Relaxed surfaces of CoZn13 (C2/m)

Miller indices refer to the conventional cell with roughly a = 10.8 Å, b = 7.5 Å, c = 5.0 Å, beta = 100.7°. A slab's termination, or an adsorbate's site, needn't be the most stable one. Unless it was free, the lattice is the bulk crystal's, which may come from another functional.

A (110) slab with O added as an adsorbate (2 Co, 1 O and 26 Zn atoms), relaxed in RPBE with the first 19 atoms held:
29
Lattice="5.159 0 0 1.0697 6.577 0 0 0 25.044" pbc="T T F"
Zn 3.15 3.358 5.641
Zn 3.802 0.821 5.925
Zn 2.494 5.892 5.936
Zn 1.136 2 6.609
Zn 5.174 4.722 6.573
Co 0.028 0.068 8.063
Zn 4.078 2.446 8.139
Zn 2.602 0.08 8.217
Zn 2.219 4.265 8.174
Zn 5.099 4.672 9.417
Zn 1.152 2.013 9.494
Zn 4.045 0.788 10.38
Zn 2.175 5.957 10.408
Zn 3.065 3.382 10.609
Zn 4.233 5.336 11.935
Zn 5.123 2.76 12.136
Zn 2.184 1.353 12.164
Zn 5.077 0.127 13.05
Zn 2.199 4.046 13.127
Zn 3.599 2.019 14.359
Zn 5.061 4.432 14.395
Zn 3.229 6.245 14.407
Co 1.022 2.079 14.531
Zn 6.095 6.552 15.845
Zn 2.164 4.018 15.932
Zn 2.179 1.256 16.627
Zn 4.924 2.674 16.588
Zn 4.106 5.627 17.319
O 3.571 3.769 17.43

A (110) slab with O added as an adsorbate (2 Co, 1 O and 26 Zn atoms), relaxed in RPBE with the first 19 atoms held:
29
Lattice="5.159 0 0 1.0697 6.577 0 0 0 25.044" pbc="T T F"
Zn 3.15 3.358 5.641
Zn 3.802 0.821 5.925
Zn 2.494 5.892 5.936
Zn 1.136 2 6.609
Zn 5.174 4.722 6.573
Co 0.028 0.068 8.063
Zn 4.078 2.446 8.139
Zn 2.602 0.08 8.217
Zn 2.219 4.265 8.174
Zn 5.099 4.672 9.417
Zn 1.152 2.013 9.494
Zn 4.045 0.788 10.38
Zn 2.175 5.957 10.408
Zn 3.065 3.382 10.609
Zn 4.233 5.336 11.935
Zn 5.123 2.76 12.136
Zn 2.184 1.353 12.164
Zn 5.077 0.127 13.05
Zn 2.199 4.046 13.127
Zn 3.618 2.045 14.265
Zn 5.048 4.405 14.306
Zn 3.288 6.298 14.389
Co 1.04 2.102 14.517
Zn 0.13 0.348 16.031
Zn 2.172 3.875 16.156
Zn 4.665 2.856 16.535
Zn 2.536 1.294 16.639
Zn 4.253 5.411 16.941
O 1.089 5.28 17.057

A (110) slab (2 Co and 26 Zn atoms), relaxed in RPBE with the first 19 atoms held:
28
Lattice="5.159 0 0 1.0697 6.577 0 0 0 25.044" pbc="T T F"
Zn 3.15 3.358 5.641
Zn 3.802 0.821 5.925
Zn 2.494 5.892 5.936
Zn 1.136 2 6.609
Zn 5.174 4.722 6.573
Co 0.028 0.068 8.063
Zn 4.078 2.446 8.139
Zn 2.602 0.08 8.217
Zn 2.219 4.265 8.174
Zn 5.099 4.672 9.417
Zn 1.152 2.013 9.494
Zn 4.045 0.788 10.38
Zn 2.175 5.957 10.408
Zn 3.065 3.382 10.609
Zn 4.233 5.336 11.935
Zn 5.123 2.76 12.136
Zn 2.184 1.353 12.164
Zn 5.077 0.127 13.05
Zn 2.199 4.046 13.127
Zn 3.627 2.058 14.319
Zn 5.087 4.463 14.373
Zn 3.209 6.27 14.414
Co 1.04 2.075 14.487
Zn 5.094 0.165 15.964
Zn 2.131 3.983 15.982
Zn 2.441 1.321 16.623
Zn 4.784 2.843 16.602
Zn 4.141 5.371 16.907

A (110) slab with CO added as an adsorbate (1 C, 2 Co, 1 O and 26 Zn atoms), relaxed in RPBE with the first 19 atoms held:
30
Lattice="5.159 0 0 1.0697 6.577 0 0 0 25.044" pbc="T T F"
Zn 3.15 3.358 5.641
Zn 3.802 0.821 5.925
Zn 2.494 5.892 5.936
Zn 1.136 2 6.609
Zn 5.174 4.722 6.573
Co 0.028 0.068 8.063
Zn 4.078 2.446 8.139
Zn 2.602 0.08 8.217
Zn 2.219 4.265 8.174
Zn 5.099 4.672 9.417
Zn 1.152 2.013 9.494
Zn 4.045 0.788 10.38
Zn 2.175 5.957 10.408
Zn 3.065 3.382 10.609
Zn 4.233 5.336 11.935
Zn 5.123 2.76 12.136
Zn 2.184 1.353 12.164
Zn 5.077 0.127 13.05
Zn 2.199 4.046 13.127
Co 1.065 2.059 14.44
Zn 3.671 2.069 14.389
Zn 3.307 6.318 14.376
Zn 5.071 4.411 14.481
Zn 2.232 4.026 15.826
Zn 0.008 0.013 15.87
Zn 2.441 1.457 16.659
Zn 5.049 2.566 16.685
Zn 4.058 5.526 16.975
C 4.759 3.915 18.303
O 4.752 3.863 19.476

A (110) slab with CO added as an adsorbate (1 C, 2 Co, 1 O and 26 Zn atoms), relaxed in RPBE with the first 19 atoms held:
30
Lattice="5.159 0 0 1.0697 6.577 0 0 0 25.044" pbc="T T F"
Zn 3.15 3.358 5.641
Zn 3.802 0.821 5.925
Zn 2.494 5.892 5.936
Zn 1.136 2 6.609
Zn 5.174 4.722 6.573
Co 0.028 0.068 8.063
Zn 4.078 2.446 8.139
Zn 2.602 0.08 8.217
Zn 2.219 4.265 8.174
Zn 5.099 4.672 9.417
Zn 1.152 2.013 9.494
Zn 4.045 0.788 10.38
Zn 2.175 5.957 10.408
Zn 3.065 3.382 10.609
Zn 4.233 5.336 11.935
Zn 5.123 2.76 12.136
Zn 2.184 1.353 12.164
Zn 5.077 0.127 13.05
Zn 2.199 4.046 13.127
Zn 3.608 2.062 14.341
Zn 5.055 4.443 14.311
Co 1.047 2.07 14.475
Zn 3.195 6.277 14.482
Zn 5.025 0.19 15.892
Zn 2.094 4.046 15.928
Zn 2.407 1.377 16.636
Zn 4.84 2.818 16.575
Zn 4.222 5.289 16.864
C 1.936 1.474 18.637
O 1.917 1.415 19.788

A (010) slab (2 Co and 26 Zn atoms), relaxed in RPBE with the first 8 atoms held:
28
Lattice="5.159 0 0 2.1394 10.7086 0 0 0 20.9785" pbc="T T F"
Zn 2.242 3.47 9.951
Zn 5.056 7.238 9.951
Zn 1.102 0.824 10.149
Zn 6.197 9.884 10.149
Zn 5.127 4.53 10.83
Zn 2.171 6.179 10.83
Zn 3.986 1.884 11.027
Zn 3.312 8.824 11.027
Zn 0.7 1.079 7.305
Zn 1.952 3.456 7.317
Zn 5.347 7.252 7.317
Zn 6.599 9.629 7.305
Zn 3.227 1.165 8.116
Zn 4.071 9.543 8.116
Zn 3.649 5.354 8.253
Zn 4.85 3.14 8.561
Zn 2.449 7.569 8.561
Co 1.07 5.354 8.691
Co 0 0 12.288
Zn 1.379 2.214 12.417
Zn 5.92 8.494 12.417
Zn 2.58 0 12.726
Zn 3.002 4.189 12.863
Zn 4.297 6.519 12.863
Zn 4.277 1.898 13.662
Zn 5.529 4.275 13.674
Zn 1.769 6.434 13.674
Zn 3.021 8.81 13.662

A (010) slab (2 Co and 26 Zn atoms), relaxed in RPBE with the first 14 atoms held:
28
Lattice="5.159 0 0 2.1394 10.7086 0 0 0 20.9785" pbc="T T F"
Zn 0.7 1.079 6.055
Zn 1.952 3.456 6.067
Zn 5.347 7.252 6.067
Zn 6.599 9.629 6.055
Zn 3.227 1.165 6.866
Zn 4.071 9.543 6.866
Zn 3.649 5.354 7.003
Zn 4.85 3.14 7.311
Zn 2.449 7.569 7.311
Co 1.07 5.354 7.441
Zn 2.242 3.47 8.701
Zn 5.056 7.238 8.701
Zn 1.102 0.824 8.899
Zn 6.197 9.884 8.899
Zn 3.902 1.803 9.632
Zn 4.982 4.589 9.565
Zn 2.316 6.119 9.565
Zn 3.397 8.906 9.632
Co 0 0 11.002
Zn 1.376 2.208 11.154
Zn 5.922 8.501 11.154
Zn 2.58 0 11.494
Zn 2.989 4.186 11.659
Zn 4.309 6.523 11.659
Zn 4.245 1.916 12.308
Zn 3.054 8.792 12.308
Zn 5.532 4.275 12.37
Zn 1.766 6.434 12.37

A (010) slab with O added as an adsorbate (2 Co, 1 O and 26 Zn atoms), relaxed in RPBE with the first 14 atoms held:
29
Lattice="5.159 0 0 2.1394 10.7086 0 0 0 20.9785" pbc="T T F"
Zn 0.7 1.079 6.055
Zn 1.952 3.456 6.067
Zn 5.347 7.252 6.067
Zn 6.599 9.629 6.055
Zn 3.227 1.165 6.866
Zn 4.071 9.543 6.866
Zn 3.649 5.354 7.003
Zn 4.85 3.14 7.311
Zn 2.449 7.569 7.311
Co 1.07 5.354 7.441
Zn 2.242 3.47 8.701
Zn 5.056 7.238 8.701
Zn 1.102 0.824 8.899
Zn 6.197 9.884 8.899
Zn 4.934 4.637 9.523
Zn 3.888 1.758 9.594
Zn 2.252 6.148 9.661
Zn 3.402 8.803 9.854
Co 0.028 0.012 11.008
Zn 6.048 8.323 10.979
Zn 1.453 2.116 11.326
Zn 4.78 10.555 11.436
Zn 3.04 4.207 11.453
Zn 4.188 1.924 12.241
Zn 5.541 4.291 12.269
Zn 1.926 6.341 12.409
Zn 2.762 9.211 12.719
Zn 4.686 6.7 12.881
O 3.092 7.501 13.534

A (010) slab with O added as an adsorbate (2 Co, 1 O and 26 Zn atoms), relaxed in RPBE with the first 14 atoms held:
29
Lattice="5.159 0 0 2.1394 10.7086 0 0 0 20.9785" pbc="T T F"
Zn 0.7 1.079 6.055
Zn 1.952 3.456 6.067
Zn 5.347 7.252 6.067
Zn 6.599 9.629 6.055
Zn 3.227 1.165 6.866
Zn 4.071 9.543 6.866
Zn 3.649 5.354 7.003
Zn 4.85 3.14 7.311
Zn 2.449 7.569 7.311
Co 1.07 5.354 7.441
Zn 2.242 3.47 8.701
Zn 5.056 7.238 8.701
Zn 1.102 0.824 8.899
Zn 6.197 9.884 8.899
Zn 2.264 6.101 9.548
Zn 5.031 4.627 9.642
Zn 3.374 8.87 9.649
Zn 3.987 1.904 9.665
Co 2.176 10.697 11.012
Zn 1.245 2.304 11.133
Zn 2.592 0.108 11.185
Zn 6.125 8.598 11.355
Zn 3.7 6.294 11.634
Zn 4.141 1.764 12.415
Zn 5.09 4.151 12.376
Zn 3.298 9.049 12.489
Zn 2.535 4.047 12.56
O 4.812 7.693 12.618
Zn 6.38 6.33 12.826

A (010) slab (2 Co and 26 Zn atoms), relaxed in RPBE with the first 14 atoms held:
28
Lattice="5.159 0 0 2.1394 10.7086 0 0 0 20.9785" pbc="T T F"
Zn 0.7 1.079 6.055
Zn 1.952 3.456 6.067
Zn 5.347 7.252 6.067
Zn 6.599 9.629 6.055
Zn 3.227 1.165 6.866
Zn 4.071 9.543 6.866
Zn 3.649 5.354 7.003
Zn 4.85 3.14 7.311
Zn 2.449 7.569 7.311
Co 1.07 5.354 7.441
Zn 2.242 3.47 8.701
Zn 5.056 7.238 8.701
Zn 1.102 0.824 8.899
Zn 6.197 9.884 8.899
Zn 3.895 1.775 9.618
Zn 4.942 4.644 9.551
Zn 2.279 6.121 9.609
Zn 3.42 8.9 9.652
Co 2.179 10.687 10.989
Zn 5.968 8.399 11.089
Zn 1.452 2.122 11.301
Zn 4.782 10.62 11.491
Zn 3.05 4.206 11.551
Zn 4.233 1.901 12.27
Zn 4.411 6.553 12.307
Zn 3.051 8.798 12.343
Zn 5.582 4.229 12.358
Zn 1.846 6.4 12.39

A (010) slab with CO added as an adsorbate (1 C, 2 Co, 1 O and 26 Zn atoms), relaxed in RPBE with the first 14 atoms held:
30
Lattice="5.159 0 0 2.1394 10.7086 0 0 0 20.9785" pbc="T T F"
Zn 0.7 1.079 6.055
Zn 1.952 3.456 6.067
Zn 5.347 7.252 6.067
Zn 6.599 9.629 6.055
Zn 3.227 1.165 6.866
Zn 4.071 9.543 6.866
Zn 3.649 5.354 7.003
Zn 4.85 3.14 7.311
Zn 2.449 7.569 7.311
Co 1.07 5.354 7.441
Zn 2.242 3.47 8.701
Zn 5.056 7.238 8.701
Zn 1.102 0.824 8.899
Zn 6.197 9.884 8.899
Zn 3.942 1.798 9.512
Zn 2.352 6.059 9.526
Zn 3.372 8.958 9.517
Zn 5.02 4.577 9.603
Zn 1.287 2.398 11.086
Zn 2.485 0.103 11.195
Zn 5.724 8.524 11.228
Co 5.074 0.033 11.272
Zn 4.162 6.398 11.509
Zn 3.983 2.145 12.092
Zn 3.038 8.588 12.087
Zn 1.562 6.473 12.374
Zn 2.735 4.249 12.518
Zn 5.338 4.311 12.45
C 0.037 0.09 13.013
O 0.112 0.127 14.189

A (011) slab (4 Co and 52 Zn atoms), relaxed in RPBE:
56
Lattice="9.2179 0 0 1.1974 10.8544 0 0 0 21.4231" pbc="T T F"
Zn 2.508 0.709 7.127
Zn 9.987 8.221 7.102
Zn 7.567 1.75 7.187
Zn 3.262 3.427 7.245
Zn 2.678 6.247 7.259
Zn 8.191 10.091 7.295
Zn 5.245 5.147 7.437
Zn 5.666 9.629 7.428
Zn 5.016 1.327 7.459
Zn 7.347 7.468 7.535
Zn 0.723 2.504 7.554
Zn 7.991 4.419 7.682
Zn 3.111 9.063 7.669
Co 1.334 10.839 7.777
Zn 4.873 7.497 8.749
Zn 6.059 3.093 9.106
Zn 1.645 4.419 9.156
Zn 9.146 6.516 9.21
Co 6.681 5.781 9.465
Zn 9.94 9.294 9.581
Zn 1.659 0.266 9.701
Zn 8.219 1.169 9.694
Zn 3.508 2.253 9.795
Zn 4.13 4.907 9.915
Zn 2.456 7.062 9.912
Zn 5.581 10.488 10.01
Zn 7.124 8.317 10.164
Zn 8.386 3.962 10.295
Zn 1.153 2.513 11.128
Zn 3.612 9.012 11.26
Zn 5.155 6.841 11.413
Zn 5.409 1.568 11.508
Zn 8.28 10.267 11.511
Zn 6.031 4.221 11.628
Zn 1.32 5.306 11.729
Zn 7.88 6.209 11.722
Zn 10.014 8.035 11.842
Co 2.858 0.693 11.958
Zn 1.59 10.813 12.214
Zn 7.893 2.056 12.267
Zn 3.48 3.382 12.317
Zn 5.863 9.832 12.674
Co 9.402 6.49 13.646
Zn 1.548 2.056 13.741
Zn 7.625 8.266 13.755
Zn 8.816 3.97 13.869
Zn 3.389 9.861 13.888
Zn 4.293 1.328 13.986
Zn 4.523 5.148 13.964
Zn 5.07 7.7 13.996
Zn 2.545 7.238 14.128
Zn 6.861 0.227 14.165
Zn 6.277 3.048 14.178
Zn 1.972 4.725 14.236
Zn 7.031 5.766 14.296
Zn 9.967 9.108 14.321

A (011) slab with O added as an adsorbate (4 Co, 1 O and 52 Zn atoms), relaxed in RPBE with the first 28 atoms held:
57
Lattice="9.2179 0 0 1.1974 10.8544 0 0 0 21.4231" pbc="T T F"
Zn 2.508 0.709 5.877
Zn 7.567 1.75 5.937
Zn 9.987 8.221 5.852
Zn 3.262 3.427 5.995
Zn 2.678 6.247 6.009
Zn 8.191 10.091 6.045
Zn 5.016 1.327 6.209
Zn 5.245 5.147 6.187
Zn 5.666 9.629 6.178
Zn 0.723 2.504 6.304
Zn 7.347 7.468 6.285
Zn 7.991 4.419 6.432
Zn 3.111 9.063 6.419
Co 1.334 10.839 6.527
Zn 4.873 7.497 7.499
Zn 6.059 3.093 7.856
Zn 1.645 4.419 7.906
Zn 9.146 6.516 7.96
Co 6.681 5.781 8.215
Zn 9.94 9.294 8.331
Zn 8.219 1.169 8.444
Zn 1.659 0.266 8.451
Zn 3.508 2.253 8.545
Zn 4.13 4.907 8.665
Zn 2.456 7.062 8.662
Zn 5.581 10.488 8.76
Zn 7.124 8.317 8.914
Zn 8.386 3.962 9.045
Zn 1.149 2.512 9.82
Zn 3.618 9 9.939
Zn 5.182 6.835 10.187
Zn 5.397 1.54 10.281
Zn 8.288 10.273 10.327
Zn 6.02 4.189 10.386
Zn 1.323 5.306 10.444
Zn 7.881 6.195 10.482
Zn 10.019 8.03 10.579
Co 2.861 0.695 10.72
Zn 1.599 10.776 10.923
Zn 7.885 2.045 10.993
Zn 3.471 3.329 11.098
Zn 5.857 9.712 11.313
Zn 1.446 2.036 12.429
Co 9.44 6.473 12.378
Zn 8.85 3.993 12.531
Zn 7.647 8.235 12.522
Zn 4.536 5.222 12.586
Zn 3.385 9.814 12.601
Zn 4.102 1.132 12.757
Zn 5.096 7.72 12.803
Zn 2.574 7.231 12.879
Zn 2.005 4.724 12.958
Zn 6.37 3.202 13.07
Zn 7.067 5.775 13.098
Zn 9.99 9.056 13.074
Zn 8.131 10.849 13.139
O 5.741 1.452 13.718

A (011) slab with O added as an adsorbate (4 Co, 1 O and 52 Zn atoms), relaxed in RPBE with the first 28 atoms held:
57
Lattice="9.2179 0 0 1.1974 10.8544 0 0 0 21.4231" pbc="T T F"
Zn 2.508 0.709 5.877
Zn 7.567 1.75 5.937
Zn 9.987 8.221 5.852
Zn 3.262 3.427 5.995
Zn 2.678 6.247 6.009
Zn 8.191 10.091 6.045
Zn 5.016 1.327 6.209
Zn 5.245 5.147 6.187
Zn 5.666 9.629 6.178
Zn 0.723 2.504 6.304
Zn 7.347 7.468 6.285
Zn 7.991 4.419 6.432
Zn 3.111 9.063 6.419
Co 1.334 10.839 6.527
Zn 4.873 7.497 7.499
Zn 6.059 3.093 7.856
Zn 1.645 4.419 7.906
Zn 9.146 6.516 7.96
Co 6.681 5.781 8.215
Zn 9.94 9.294 8.331
Zn 8.219 1.169 8.444
Zn 1.659 0.266 8.451
Zn 3.508 2.253 8.545
Zn 4.13 4.907 8.665
Zn 2.456 7.062 8.662
Zn 5.581 10.488 8.76
Zn 7.124 8.317 8.914
Zn 8.386 3.962 9.045
Zn 1.162 2.518 9.958
Zn 3.607 9.017 9.958
Zn 5.49 1.568 10.129
Zn 5.161 6.854 10.16
Zn 8.305 10.251 10.227
Zn 6.044 4.248 10.359
Zn 7.911 6.236 10.469
Zn 1.309 5.249 10.569
Zn 10.054 8.022 10.577
Co 2.873 0.7 10.732
Zn 7.911 2.14 11.016
Zn 1.584 10.849 10.974
Zn 3.515 3.331 11.06
Zn 5.89 9.757 11.319
Co 9.424 6.53 12.406
Zn 4.561 5.188 12.542
Zn 7.656 8.316 12.507
Zn 1.791 1.766 12.637
Zn 3.436 9.812 12.595
Zn 4.491 1.216 12.652
Zn 6.998 0.262 12.85
Zn 5.115 7.715 12.761
Zn 6.281 3.065 12.892
Zn 2.586 7.268 12.858
Zn 8.75 4.001 13
Zn 7.045 5.828 13.022
Zn 2.044 4.815 13.131
Zn 10.003 9.116 13.055
O 1.152 3.16 13.751

A (011) slab with CO added as an adsorbate (1 C, 4 Co, 1 O and 52 Zn atoms), relaxed in RPBE with the first 28 atoms held:
58
Lattice="9.2179 0 0 1.1974 10.8544 0 0 0 21.4231" pbc="T T F"
Zn 2.508 0.709 5.877
Zn 7.567 1.75 5.937
Zn 9.987 8.221 5.852
Zn 3.262 3.427 5.995
Zn 2.678 6.247 6.009
Zn 8.191 10.091 6.045
Zn 5.016 1.327 6.209
Zn 5.245 5.147 6.187
Zn 5.666 9.629 6.178
Zn 0.723 2.504 6.304
Zn 7.347 7.468 6.285
Zn 7.991 4.419 6.432
Zn 3.111 9.063 6.419
Co 1.334 10.839 6.527
Zn 4.873 7.497 7.499
Zn 6.059 3.093 7.856
Zn 1.645 4.419 7.906
Zn 9.146 6.516 7.96
Co 6.681 5.781 8.215
Zn 9.94 9.294 8.331
Zn 8.219 1.169 8.444
Zn 1.659 0.266 8.451
Zn 3.508 2.253 8.545
Zn 4.13 4.907 8.665
Zn 2.456 7.062 8.662
Zn 5.581 10.488 8.76
Zn 7.124 8.317 8.914
Zn 8.386 3.962 9.045
Zn 1.146 2.533 9.87
Zn 3.627 9.004 10.013
Zn 5.188 6.842 10.157
Zn 5.394 1.571 10.26
Zn 8.261 10.272 10.27
Zn 6.037 4.224 10.372
Zn 1.281 5.331 10.468
Zn 7.902 6.211 10.48
Zn 9.971 8.041 10.615
Co 2.855 0.723 10.708
Zn 1.594 10.829 10.859
Zn 7.861 2.036 10.978
Zn 3.462 3.414 11.011
Zn 5.836 9.882 11.431
Zn 7.62 8.327 12.408
Zn 1.518 2.044 12.48
Zn 8.792 3.946 12.508
Co 9.371 6.51 12.6
Zn 3.354 9.928 12.618
Zn 4.249 1.397 12.738
Zn 4.484 5.172 12.711
Zn 2.549 7.298 12.668
Zn 5.069 7.731 12.727
Zn 6.267 3.059 12.924
Zn 1.987 4.673 12.935
Zn 6.802 0.3 12.992
Zn 6.952 5.766 12.979
Zn 9.962 9.357 13.015
C 9.402 6.555 14.348
O 9.413 6.578 15.519
